Relaxed structures: Fm-3m GeTe(100) on Pm-3m SrTiO3(100)

4 cells of GeTe(100) on 5 of SrTiO3(100), with [01-1] along [012]; the film is strained by +3.8% and +3.8% in the plane and −0.2% along its normal. The learned potential PET-MAD placed the film on the substrate, for up to three pairs of terminations. DFT then relaxed up to 6 Å on each side of the interface, with the rest of the substrate held and the rest of the film rigid, and the same atoms of each slab alone.

The interface (32 Ge, 75 O, 25 Sr, 32 Te and 25 Ti atoms), relaxed in r2SCAN+rVV10:
189
Lattice="3.902 7.804 0 -7.804 3.902 0 0 0 56" pbc="T T F"
Ti -2.012 1.905 7.347
O -3.856 1.979 7.259
O 0.046 1.979 7.259
O -5.815 3.936 7.253
O -1.913 3.936 7.253
Ti -5.914 5.807 7.347
Ti -2.012 5.807 7.347
Ti 1.89 5.807 7.347
O -3.856 5.881 7.259
O 0.046 5.881 7.259
O -5.815 7.838 7.253
O -1.913 7.838 7.253
O 1.989 7.838 7.253
Ti -2.012 9.709 7.347
O -3.856 9.783 7.259
Sr -3.937 3.886 9.087
Sr -0.035 3.886 9.087
Sr -3.937 7.788 9.087
Sr -0.035 7.788 9.087
Sr 3.867 7.788 9.087
O -1.932 1.957 9.187
O -5.834 5.859 9.187
O -1.932 5.859 9.187
O 1.97 5.859 9.187
O -1.932 9.761 9.187
O -3.88 1.952 11.137
O 0.022 1.952 11.137
O -5.825 3.902 11.138
O -1.923 3.902 11.138
O -3.88 5.854 11.137
O 0.022 5.854 11.137
O -5.825 7.804 11.138
O -1.923 7.804 11.138
O 1.979 7.804 11.138
O -3.88 9.755 11.137
Ti -1.994 1.948 11.155
Ti -5.896 5.85 11.155
Ti -1.994 5.85 11.155
Ti 1.908 5.85 11.155
Ti -1.994 9.752 11.155
Sr 0 0 13.077
O -1.951 1.951 13.077
Sr -3.902 3.902 13.077
Sr 0 3.902 13.077
O -5.853 5.853 13.077
O -1.951 5.853 13.077
O 1.951 5.853 13.077
Sr -3.902 7.804 13.077
Sr 0 7.804 13.077
O -1.951 9.755 13.077
O -3.902 1.951 15.028
Ti -1.951 1.951 15.028
O 0 1.951 15.028
O -5.853 3.902 15.028
O -1.951 3.902 15.028
O 1.951 3.902 15.028
Ti -5.853 5.853 15.028
O -3.902 5.853 15.028
Ti -1.951 5.853 15.028
O 0 5.853 15.028
Ti 1.951 5.853 15.028
O -1.951 7.804 15.028
O 1.951 7.804 15.028
O -3.902 9.755 15.028
Ti -1.951 9.755 15.028
Sr 0 0 16.979
O -1.951 1.951 16.979
Sr -3.902 3.902 16.979
Sr 0 3.902 16.979
O -5.853 5.853 16.979
O -1.951 5.853 16.979
O 1.951 5.853 16.979
Sr -3.902 7.804 16.979
Sr 0 7.804 16.979
O -1.951 9.755 16.979
O -3.902 1.951 18.93
Ti -1.951 1.951 18.93
O 0 1.951 18.93
O -5.853 3.902 18.93
O -1.951 3.902 18.93
O 1.951 3.902 18.93
Ti -5.853 5.853 18.93
O -3.902 5.853 18.93
Ti -1.951 5.853 18.93
O 0 5.853 18.93
Ti 1.951 5.853 18.93
O -1.951 7.804 18.93
O 1.951 7.804 18.93
O -3.902 9.755 18.93
Ti -1.951 9.755 18.93
Sr -3.95 3.856 20.845
Sr 0.047 3.853 20.846
Sr -3.948 7.853 20.846
Sr 0.051 7.85 20.845
Sr 0.002 0.003 20.861
O -1.955 1.998 20.862
O 1.905 5.846 20.86
O -5.809 5.861 20.861
O -1.95 5.852 20.926
O -1.942 9.713 20.858
Ti -1.951 5.855 22.74
O -3.899 1.949 22.792
O -0.004 1.958 22.8
O -5.846 3.911 22.793
O 1.951 3.902 22.794
O 1.947 7.799 22.796
O -3.894 9.75 22.791
Ti -1.946 1.946 22.905
Ti -5.852 5.854 22.905
Ti 1.962 5.854 22.902
Ti -1.95 9.759 22.899
O -1.948 3.945 22.972
O -3.861 5.855 22.965
O -0.041 5.857 22.971
O -1.951 7.766 22.963
Sr -7.791 3.902 24.664
Sr -3.932 3.858 24.667
Sr 0.042 3.87 24.663
O 2.036 5.821 24.742
Sr -3.931 7.839 24.69
Sr 0.039 7.836 24.66
O -1.921 9.843 24.738
O -1.982 1.873 24.75
O -5.931 5.887 24.753
O -1.973 5.883 25.325
Ge -1.884 5.873 27.137
Te -2.515 8.662 27.82
Te -0.579 2.766 27.909
Te -4.576 4.857 27.853
Te 1.303 6.869 27.892
Ge -7.764 3.962 28.018
Ge -5.686 7.351 27.951
Ge 0.188 9.387 28.006
Ge -2.825 8.723 30.614
Te -3.55 1.922 30.729
Te -7.391 3.74 30.71
Ge -4.618 4.545 30.676
Ge 1.118 6.467 30.728
Te -5.514 7.755 30.673
Ge -0.89 3.03 30.756
Te -1.568 5.722 30.834
Ge -3.522 1.851 33.777
Te -0.596 2.826 33.777
Ge -7.424 3.802 33.777
Te -4.498 4.777 33.777
Ge -1.571 5.753 33.777
Te 1.355 6.728 33.777
Ge -5.473 7.704 33.777
Te -2.547 8.68 33.777
Te -3.522 1.851 36.742
Ge -0.596 2.826 36.742
Te -7.424 3.802 36.742
Ge -4.498 4.777 36.742
Te -1.571 5.753 36.742
Ge 1.355 6.728 36.742
Te -5.473 7.704 36.742
Ge -2.547 8.68 36.742
Ge -3.522 1.851 39.706
Te -0.596 2.826 39.706
Ge -7.424 3.802 39.706
Te -4.498 4.777 39.706
Ge -1.571 5.753 39.706
Te 1.355 6.728 39.706
Ge -5.473 7.704 39.706
Te -2.547 8.68 39.706
Te -3.522 1.851 42.671
Ge -0.596 2.826 42.671
Te -7.424 3.802 42.671
Ge -4.498 4.777 42.671
Te -1.571 5.753 42.671
Ge 1.355 6.728 42.671
Te -5.473 7.704 42.671
Ge -2.547 8.68 42.671
Te -0.682 2.66 45.808
Te -4.584 4.611 45.808
Te 1.269 6.562 45.808
Te -2.633 8.513 45.808
Ge -3.477 1.956 45.908
Ge -7.379 3.907 45.908
Ge -1.526 5.858 45.908
Ge -5.428 7.809 45.908
Ge -0.521 2.979 48.55
Ge -4.423 4.93 48.55
Ge 1.43 6.881 48.55
Ge -2.472 8.832 48.55
Te -1.647 5.578 48.695
Te -5.549 7.529 48.695
Te 0.304 9.48 48.695
Te -3.598 11.431 48.695

The strained slab of Fm-3m GeTe(100) alone (32 Ge and 32 Te atoms), relaxed in r2SCAN+rVV10:
64
Lattice="3.902 7.804 0 -7.804 3.902 0 0 0 34.56" pbc="T T F"
Te -0.609 2.88 6.851
Te -4.452 4.654 6.852
Te 1.4 6.605 6.852
Te -2.56 8.733 6.851
Ge -3.871 1.965 7.019
Ge -1.759 5.383 7.018
Ge -5.822 7.818 7.019
Ge -3.71 11.236 7.018
Ge -0.755 2.529 9.64
Ge -4.781 4.851 9.644
Ge 1.072 6.802 9.644
Ge -2.706 8.382 9.641
Te -3.503 1.756 9.753
Te -7.442 3.819 9.751
Te -1.589 5.77 9.752
Te -5.454 7.609 9.753
Te -0.678 2.762 12.836
Te -4.58 4.713 12.836
Ge -1.653 5.688 12.836
Te 1.273 6.664 12.836
Ge -5.555 7.639 12.836
Te -2.629 8.615 12.836
Ge 0.298 9.59 12.836
Ge -3.604 11.541 12.836
Ge -0.678 2.762 15.801
Ge -4.58 4.713 15.801
Te -1.653 5.688 15.801
Ge 1.273 6.664 15.801
Te -5.555 7.639 15.801
Ge -2.629 8.615 15.801
Te 0.298 9.59 15.801
Te -3.604 11.541 15.801
Te -0.678 2.762 18.765
Te -4.58 4.713 18.765
Ge -1.653 5.688 18.765
Te 1.273 6.664 18.765
Ge -5.555 7.639 18.765
Te -2.629 8.615 18.765
Ge 0.298 9.59 18.765
Ge -3.604 11.541 18.765
Ge -0.678 2.762 21.73
Ge -4.58 4.713 21.73
Te -1.653 5.688 21.73
Ge 1.273 6.664 21.73
Te -5.555 7.639 21.73
Ge -2.629 8.615 21.73
Te 0.298 9.59 21.73
Te -3.604 11.541 21.73
Te -0.764 2.595 24.867
Te -4.666 4.546 24.867
Te 1.187 6.497 24.867
Te -2.715 8.448 24.867
Ge -3.559 1.891 24.968
Ge -7.461 3.842 24.968
Ge -1.608 5.793 24.968
Ge -5.51 7.744 24.968
Ge -0.603 2.914 27.609
Ge -4.505 4.865 27.609
Ge 1.348 6.816 27.609
Ge -2.554 8.767 27.609
Te -1.729 5.513 27.754
Te -5.631 7.464 27.754
Te 0.222 9.415 27.754
Te -3.68 11.366 27.754

The interface (32 Ge, 75 O, 25 Sr, 32 Te and 25 Ti atoms), relaxed in r2SCAN+rVV10:
189
Lattice="3.902 7.804 0 -7.804 3.902 0 0 0 56" pbc="T T F"
O -1.954 1.948 7.342
O -5.856 5.85 7.342
O -1.954 5.85 7.342
O 1.948 5.85 7.342
O -1.954 9.752 7.342
Sr -7.8 3.904 7.551
Sr -3.898 3.904 7.551
Sr 0.004 3.904 7.551
Sr -3.898 7.806 7.551
Sr 0.004 7.806 7.551
Ti -1.95 1.952 9.243
Ti -5.852 5.854 9.243
Ti -1.95 5.854 9.243
Ti 1.952 5.854 9.243
Ti -1.95 9.756 9.243
O -0.001 1.949 9.288
O -5.854 3.9 9.287
O -1.952 3.9 9.287
O 1.95 3.9 9.287
O -3.903 5.851 9.288
O -0.001 5.851 9.288
O -1.952 7.802 9.287
O 1.95 7.802 9.287
O -3.903 9.753 9.288
O -0.001 9.753 9.288
O -1.952 1.949 11.254
Sr -7.802 3.903 11.296
Sr -3.9 3.903 11.296
Sr 0.002 3.903 11.296
O -5.854 5.851 11.254
O -1.952 5.851 11.254
O 1.95 5.851 11.254
Sr -3.9 7.805 11.296
Sr 0.002 7.805 11.296
O -1.952 9.753 11.254
O -3.902 1.951 13.189
Ti -1.951 1.951 13.189
O 0 1.951 13.189
O -5.853 3.902 13.189
O -1.951 3.902 13.189
O 1.951 3.902 13.189
Ti -5.853 5.853 13.189
O -3.902 5.853 13.189
Ti -1.951 5.853 13.189
O 0 5.853 13.189
Ti 1.951 5.853 13.189
O -1.951 7.804 13.189
O 1.951 7.804 13.189
O -3.902 9.755 13.189
Ti -1.951 9.755 13.189
Sr 0 0 15.14
O -1.951 1.951 15.14
Sr -3.902 3.902 15.14
Sr 0 3.902 15.14
O -5.853 5.853 15.14
O -1.951 5.853 15.14
O 1.951 5.853 15.14
Sr -3.902 7.804 15.14
Sr 0 7.804 15.14
O -1.951 9.755 15.14
O -3.902 1.951 17.091
Ti -1.951 1.951 17.091
O 0 1.951 17.091
O -5.853 3.902 17.091
O -1.951 3.902 17.091
O 1.951 3.902 17.091
Ti -5.853 5.853 17.091
O -3.902 5.853 17.091
Ti -1.951 5.853 17.091
O 0 5.853 17.091
Ti 1.951 5.853 17.091
O -1.951 7.804 17.091
O 1.951 7.804 17.091
O -3.902 9.755 17.091
Ti -1.951 9.755 17.091
Sr 0 0 19.042
O -1.951 1.951 19.042
Sr -3.902 3.902 19.042
Sr 0 3.902 19.042
O -5.853 5.853 19.042
O -1.951 5.853 19.042
O 1.951 5.853 19.042
Sr -3.902 7.804 19.042
Sr 0 7.804 19.042
O -1.951 9.755 19.042
O -5.848 7.798 20.913
O 0.006 9.749 20.91
O -0.013 1.944 21.039
Ti -1.975 1.966 20.962
O -5.854 3.915 21.031
O -1.941 3.892 20.975
O -3.904 5.84 20.988
Ti 1.932 5.848 20.98
Ti -5.861 5.87 20.97
Ti -1.961 5.863 20.964
O 0.009 5.857 20.967
O -1.959 7.805 20.98
O 1.959 7.787 21.047
O -3.884 9.757 21.04
Ti -1.952 9.757 20.985
O -1.917 5.843 22.89
O -2.131 1.984 22.963
Sr -3.912 3.913 22.959
Sr -0.006 3.93 22.971
O 1.923 5.659 22.959
O -5.833 6.008 22.963
Sr -3.927 7.805 22.963
Sr -0.029 7.819 22.969
Sr 3.889 7.802 22.96
O -1.77 9.738 22.956
O -0.005 1.927 24.725
O -5.857 3.883 24.75
O -3.878 5.859 24.715
O -1.933 7.787 24.738
O 1.954 7.786 24.678
O -3.9 9.741 24.712
Ti -1.863 2.066 24.797
O -1.964 3.906 24.754
Ti -5.833 5.749 24.822
O -0.001 5.824 24.774
Ti -2.012 5.899 24.762
Ti 1.835 5.997 24.827
Ti -2.1 9.708 24.84
O -5.856 7.729 25.341
O 0.056 9.719 25.36
Ge -5.836 7.749 27.25
Ge 0.048 9.708 27.266
Te -0.744 3.109 27.747
Te -4.89 5.073 27.692
Ge -1.382 5.792 27.734
Te 1.073 6.967 27.723
Te -2.679 9.076 27.701
Ge -7.386 3.931 27.867
Te -1.851 6.06 30.425
Ge -0.511 2.956 30.595
Te -7.686 4.093 30.595
Ge -4.673 5.367 30.56
Ge 1.241 7.246 30.621
Ge -2.398 8.85 30.618
Te -3.715 2.011 30.735
Te -5.714 7.893 30.723
Ge -3.733 2.023 33.633
Te -0.807 2.999 33.633
Ge -7.635 3.974 33.633
Te -4.709 4.95 33.633
Ge -1.782 5.926 33.633
Te 1.145 6.901 33.633
Ge -5.684 7.877 33.633
Te -2.757 8.852 33.633
Te -3.733 2.023 36.598
Ge -0.807 2.999 36.598
Te -7.635 3.974 36.598
Ge -4.709 4.95 36.598
Te -1.782 5.926 36.598
Ge 1.145 6.901 36.598
Te -5.684 7.877 36.598
Ge -2.757 8.852 36.598
Ge -3.733 2.023 39.563
Te -0.807 2.999 39.563
Ge -7.635 3.974 39.563
Te -4.709 4.95 39.563
Ge -1.782 5.926 39.563
Te 1.145 6.901 39.563
Ge -5.684 7.877 39.563
Te -2.757 8.852 39.563
Te -3.733 2.023 42.528
Ge -0.807 2.999 42.528
Te -7.635 3.974 42.528
Ge -4.709 4.95 42.528
Te -1.782 5.926 42.528
Ge 1.145 6.901 42.528
Te -5.684 7.877 42.528
Ge -2.757 8.852 42.528
Te -0.893 2.832 45.665
Te -4.795 4.783 45.665
Te 1.058 6.734 45.665
Te -2.844 8.685 45.665
Ge -3.688 2.128 45.765
Ge -7.59 4.079 45.765
Ge -1.737 6.03 45.765
Ge -5.639 7.981 45.765
Ge -0.732 3.152 48.406
Ge -4.634 5.103 48.406
Ge 1.219 7.054 48.406
Ge -2.683 9.005 48.406
Te -1.858 5.75 48.551
Te -5.76 7.701 48.551
Te 0.093 9.652 48.551
Te -3.809 11.603 48.551
